Relaxed surfaces of HfNb2O6 (P42/mnm)

Miller indices refer to the conventional cell with roughly a = 4.9 Å, c = 9.2 Å. A slab's termination, or an adsorbate's site, needn't be the most stable one. Unless it was free, the lattice is the bulk crystal's, which may come from another functional.

A (110) slab with H added as an adsorbate (1 H, 6 Hf, 12 Nb and 36 O atoms), relaxed in r2SCAN with the first 36 atoms held:
55
Lattice="6.9469 0 0 0 9.034 0 0 0 24.8874" pbc="T T F"
O 0 2.927 6.422
O 0 6.107 6.422
O 0 0 6.465
O 2.096 4.517 7.386
O 4.851 4.517 7.386
O 2.129 1.581 7.55
O 4.818 1.581 7.55
O 2.129 7.453 7.55
O 4.818 7.453 7.55
Nb 0 1.518 7.605
Hf 0 4.517 7.622
Nb 0 7.516 7.605
Hf 3.473 0 7.69
Nb 3.473 3.14 7.941
Nb 3.473 5.894 7.941
O 0 0 9.057
O 0 3.017 9.124
O 0 6.017 9.124
O 3.473 0 9.591
O 3.473 2.944 9.791
O 3.473 6.09 9.791
Hf 0 0 11.194
Nb 3.473 1.263 11.194
O 1.409 1.547 11.194
O 5.538 1.547 11.194
Nb 0 3.129 11.194
O 1.498 4.517 11.194
Hf 3.473 4.517 11.194
O 5.448 4.517 11.194
Nb 0 5.905 11.194
O 1.409 7.487 11.194
O 5.538 7.487 11.194
Nb 3.473 7.771 11.194
O 3.473 2.944 12.596
O 3.473 6.09 12.596
O 3.473 0 12.796
O 0.002 0 13.301
O 0.001 3.023 13.257
O 0.001 6.011 13.257
Nb 3.475 3.128 14.443
Nb 3.475 5.907 14.443
O 2.105 1.599 14.746
O 2.105 7.436 14.746
Nb 0.005 1.519 14.754
O 4.844 1.598 14.751
Hf 0.001 4.517 14.781
O 4.844 7.437 14.751
Nb 0.006 7.516 14.754
Hf 3.479 0 14.932
O 2.101 4.517 15
O 4.85 4.517 15
O 0.007 0 15.884
O 0.003 2.908 15.948
O 0.003 6.126 15.948
H 3.457 0 16.81

A (110) slab with H added as an adsorbate (1 H, 6 Hf, 12 Nb and 36 O atoms), relaxed in r2SCAN with the first 36 atoms held:
55
Lattice="6.9469 0 0 0 9.034 0 0 0 24.8874" pbc="T T F"
O 0 2.927 6.422
O 0 6.107 6.422
O 0 0 6.465
O 2.096 4.517 7.386
O 4.851 4.517 7.386
O 2.129 1.581 7.55
O 4.818 1.581 7.55
O 2.129 7.453 7.55
O 4.818 7.453 7.55
Nb 0 1.518 7.605
Hf 0 4.517 7.622
Nb 0 7.516 7.605
Hf 3.473 0 7.69
Nb 3.473 3.14 7.941
Nb 3.473 5.894 7.941
O 0 0 9.057
O 0 3.017 9.124
O 0 6.017 9.124
O 3.473 0 9.591
O 3.473 2.944 9.791
O 3.473 6.09 9.791
Hf 0 0 11.194
Nb 3.473 1.263 11.194
O 1.409 1.547 11.194
O 5.538 1.547 11.194
Nb 0 3.129 11.194
O 1.498 4.517 11.194
Hf 3.473 4.517 11.194
O 5.448 4.517 11.194
Nb 0 5.905 11.194
O 1.409 7.487 11.194
O 5.538 7.487 11.194
Nb 3.473 7.771 11.194
O 3.473 2.944 12.596
O 3.473 6.09 12.596
O 3.473 0 12.796
O 0 2.87 13.195
O 0 6.164 13.195
O 0 0 13.325
O 1.968 4.517 14.226
O 4.979 4.517 14.226
Nb 3.473 3.185 14.496
Nb 3.473 5.849 14.496
Hf 0 4.517 14.602
Hf 3.473 0 14.709
Nb 0 1.521 14.772
Nb 0 7.513 14.772
O 2.116 1.571 14.891
O 4.831 1.571 14.891
O 2.116 7.463 14.891
O 4.831 7.463 14.891
O 0 0 15.915
O 0 2.991 15.883
O 0 6.043 15.883
H 3.473 4.517 16.052

A (110) slab with H added as an adsorbate (1 H, 6 Hf, 12 Nb and 36 O atoms), relaxed in r2SCAN with the first 36 atoms held:
55
Lattice="6.9469 0 0 0 9.034 0 0 0 24.8874" pbc="T T F"
O 0 2.927 6.422
O 0 6.107 6.422
O 0 0 6.465
O 2.096 4.517 7.386
O 4.851 4.517 7.386
O 2.129 1.581 7.55
O 4.818 1.581 7.55
O 2.129 7.453 7.55
O 4.818 7.453 7.55
Nb 0 1.518 7.605
Hf 0 4.517 7.622
Nb 0 7.516 7.605
Hf 3.473 0 7.69
Nb 3.473 3.14 7.941
Nb 3.473 5.894 7.941
O 0 0 9.057
O 0 3.017 9.124
O 0 6.017 9.124
O 3.473 0 9.591
O 3.473 2.944 9.791
O 3.473 6.09 9.791
Hf 0 0 11.194
Nb 3.473 1.263 11.194
O 1.409 1.547 11.194
O 5.538 1.547 11.194
Nb 0 3.129 11.194
O 1.498 4.517 11.194
Hf 3.473 4.517 11.194
O 5.448 4.517 11.194
Nb 0 5.905 11.194
O 1.409 7.487 11.194
O 5.538 7.487 11.194
Nb 3.473 7.771 11.194
O 3.473 2.944 12.596
O 3.473 6.09 12.596
O 3.473 0 12.796
O 6.945 3.071 13.242
O 6.945 6.071 13.264
O 6.946 9.017 13.291
Nb 3.471 5.985 14.449
O 2.033 1.582 14.625
O 4.911 1.58 14.624
Nb 3.471 3.266 14.551
Hf 3.471 0.134 14.696
Nb 6.945 1.562 14.711
Hf 6.944 4.563 14.769
O 2.12 7.538 14.837
O 4.824 7.537 14.837
Nb 6.943 7.563 14.773
O 2.063 4.635 14.979
O 4.88 4.635 14.979
O 6.945 0.054 15.889
O 6.945 2.94 15.921
O 6.946 6.171 15.959
H 3.476 2.729 16.294

A (110) slab (6 Hf, 12 Nb and 36 O atoms), relaxed in HSE06+D4 with the first 36 atoms held:
54
Lattice="6.9469 0 0 0 9.034 0 0 0 24.8874" pbc="T T F"
O 0 2.927 6.422
O 0 6.107 6.422
O 0 0 6.465
O 2.096 4.517 7.386
O 4.851 4.517 7.386
O 2.129 1.581 7.55
O 4.818 1.581 7.55
O 2.129 7.453 7.55
O 4.818 7.453 7.55
Nb 0 1.518 7.605
Hf 0 4.517 7.622
Nb 0 7.516 7.605
Hf 3.473 0 7.69
Nb 3.473 3.14 7.941
Nb 3.473 5.894 7.941
O 0 0 9.057
O 0 3.017 9.124
O 0 6.017 9.124
O 3.473 0 9.591
O 3.473 2.944 9.791
O 3.473 6.09 9.791
Hf 0 0 11.194
Nb 3.473 1.263 11.194
O 1.409 1.547 11.194
O 5.538 1.547 11.194
Nb 0 3.129 11.194
O 1.498 4.517 11.194
Hf 3.473 4.517 11.194
O 5.448 4.517 11.194
Nb 0 5.905 11.194
O 1.409 7.487 11.194
O 5.538 7.487 11.194
Nb 3.473 7.771 11.194
O 3.473 2.944 12.596
O 3.473 6.09 12.596
O 3.473 0 12.796
O 0 3.02 13.216
O 0 6.014 13.216
O 0 0 13.323
Nb 3.473 3.143 14.427
Nb 3.473 5.891 14.427
Hf 3.473 0 14.682
Hf 0 4.517 14.723
Nb 0 1.512 14.752
O 2.135 1.593 14.814
O 4.812 1.593 14.814
O 2.135 7.442 14.814
O 4.812 7.442 14.814
Nb 0 7.522 14.752
O 2.098 4.517 14.955
O 4.849 4.517 14.955
O 0 0 15.876
O 0 2.926 15.908
O 0 6.108 15.908

A (110) slab with H added as an adsorbate (1 H, 6 Hf, 12 Nb and 36 O atoms), relaxed in HSE06+D4 with the first 36 atoms held:
55
Lattice="6.9469 0 0 0 9.034 0 0 0 24.8874" pbc="T T F"
O 0 2.927 6.422
O 0 6.107 6.422
O 0 0 6.465
O 2.096 4.517 7.386
O 4.851 4.517 7.386
O 2.129 1.581 7.55
O 4.818 1.581 7.55
O 2.129 7.453 7.55
O 4.818 7.453 7.55
Nb 0 1.518 7.605
Hf 0 4.517 7.622
Nb 0 7.516 7.605
Hf 3.473 0 7.69
Nb 3.473 3.14 7.941
Nb 3.473 5.894 7.941
O 0 0 9.057
O 0 3.017 9.124
O 0 6.017 9.124
O 3.473 0 9.591
O 3.473 2.944 9.791
O 3.473 6.09 9.791
Hf 0 0 11.194
Nb 3.473 1.263 11.194
O 1.409 1.547 11.194
O 5.538 1.547 11.194
Nb 0 3.129 11.194
O 1.498 4.517 11.194
Hf 3.473 4.517 11.194
O 5.448 4.517 11.194
Nb 0 5.905 11.194
O 1.409 7.487 11.194
O 5.538 7.487 11.194
Nb 3.473 7.771 11.194
O 3.473 2.944 12.596
O 3.473 6.09 12.596
O 3.473 0 12.796
O 0.001 3.066 13.217
O 0 6.074 13.242
O 0.001 9.011 13.294
Nb 3.474 5.982 14.426
Nb 3.473 3.281 14.519
O 2.021 1.584 14.606
O 4.927 1.583 14.605
Hf 3.474 0.135 14.669
Nb 0 1.559 14.677
Hf 0 4.563 14.735
Nb 0 7.57 14.747
O 2.116 7.529 14.813
O 4.833 7.529 14.812
O 2.066 4.634 14.932
O 4.882 4.634 14.93
O 0 0.048 15.85
O 0 2.932 15.871
O 0 6.177 15.913
H 3.476 2.726 16.249

A (110) slab with H added as an adsorbate (1 H, 6 Hf, 12 Nb and 36 O atoms), relaxed in HSE06+D4 with the first 36 atoms held:
55
Lattice="6.9469 0 0 0 9.034 0 0 0 24.8874" pbc="T T F"
O 0 2.927 6.422
O 0 6.107 6.422
O 0 0 6.465
O 2.096 4.517 7.386
O 4.851 4.517 7.386
O 2.129 1.581 7.55
O 4.818 1.581 7.55
O 2.129 7.453 7.55
O 4.818 7.453 7.55
Nb 0 1.518 7.605
Hf 0 4.517 7.622
Nb 0 7.516 7.605
Hf 3.473 0 7.69
Nb 3.473 3.14 7.941
Nb 3.473 5.894 7.941
O 0 0 9.057
O 0 3.017 9.124
O 0 6.017 9.124
O 3.473 0 9.591
O 3.473 2.944 9.791
O 3.473 6.09 9.791
Hf 0 0 11.194
Nb 3.473 1.263 11.194
O 1.409 1.547 11.194
O 5.538 1.547 11.194
Nb 0 3.129 11.194
O 1.498 4.517 11.194
Hf 3.473 4.517 11.194
O 5.448 4.517 11.194
Nb 0 5.905 11.194
O 1.409 7.487 11.194
O 5.538 7.487 11.194
Nb 3.473 7.771 11.194
O 3.473 2.944 12.596
O 3.473 6.09 12.596
O 3.473 0 12.796
O 0 2.872 13.186
O 0 6.162 13.186
O 0 0 13.326
O 1.966 4.517 14.228
O 4.981 4.517 14.228
Nb 3.473 3.195 14.464
Nb 3.473 5.839 14.464
Hf 0 4.517 14.588
Hf 3.473 0 14.685
Nb 0 1.519 14.742
Nb 0 7.515 14.742
O 2.108 1.576 14.859
O 4.839 1.576 14.859
O 2.108 7.458 14.859
O 4.839 7.458 14.859
O 0 2.972 15.848
O 0 6.062 15.848
O 0 0 15.872
H 3.473 4.517 16.015
